Relaxed crystal structures

CaZnGa6 (P4/mmm), relaxed in r2SCAN:
{"group": "P4/mmm", "cell": {"a": 4.481, "c": 7.633}, "sites": [["Ca", "1a", 0, 0, 0], ["Zn", "1b", 0, 0, 0.5], ["Ga", "2h", 0.5, 0.5, 0.1591], ["Ga", "4i", 0, 0.5, 0.3262]]}

LiEr3Ir2 (P-3m1), relaxed in r2SCAN:
{"group": "P-3m1", "cell": {"a": 4.785, "c": 11.946}, "sites": [["Li", "2d", "1/3", "2/3", 0.1713], ["Er", "2c", 0, 0, 0.2576], ["Er", "2d", "1/3", "2/3", 0.4223], ["Er", "2d", "1/3", "2/3", 0.9171], ["Ir", "1a", 0, 0, 0], ["Ir", "1b", 0, 0, 0.5], ["Ir", "2d", "1/3", "2/3", 0.6718]]}

LiEr3Ir2 (P4/mmm), relaxed in r2SCAN:
{"group": "P4/mmm", "cell": {"a": 3.401, "c": 11.104}, "sites": [["Li", "1a", 0, 0, 0], ["Er", "2h", 0.5, 0.5, 0.2031], ["Er", "1d", 0.5, 0.5, 0.5], ["Ir", "2g", 0, 0, 0.3426]]}

LiEr3Ir2 (P4/mmm), relaxed in PBEsol:
{"group": "P4/mmm", "cell": {"a": 3.379, "c": 10.969}, "sites": [["Li", "1a", 0, 0, 0], ["Er", "2h", 0.5, 0.5, 0.2024], ["Er", "1d", 0.5, 0.5, 0.5], ["Ir", "2g", 0, 0, 0.3422]]}

Mg2Zn3 (Cmce), relaxed in r2SCAN:
{"group": "Cmce", "cell": {"a": 5.112, "b": 9.22, "c": 7.436}, "sites": [["Mg", "8f", 0, 0.1489, 0.4024], ["Zn", "4a", 0, 0, 0], ["Zn", "8e", 0.25, 0.39, 0.25]]}

Mg2Zn3 (R-3m), relaxed in r2SCAN:
{"group": "R-3m", "cell": {"a": 5.143, "c": 54.39}, "sites": [["Mg", "6c", 0, 0, 0.3237], ["Mg", "6c", 0, 0, 0.2654], ["Mg", "6c", 0, 0, 0.4196], ["Mg", "6c", 0, 0, 0.474], ["Mg", "6c", 0, 0, 0.1665], ["Zn", "3a", 0, 0, 0], ["Zn", "6c", 0, 0, 0.0776], ["Zn", "18h", 0.1694, 0.8306, 0.0386], ["Zn", "18h", 0.8319, 0.1681, 0.1171]]}
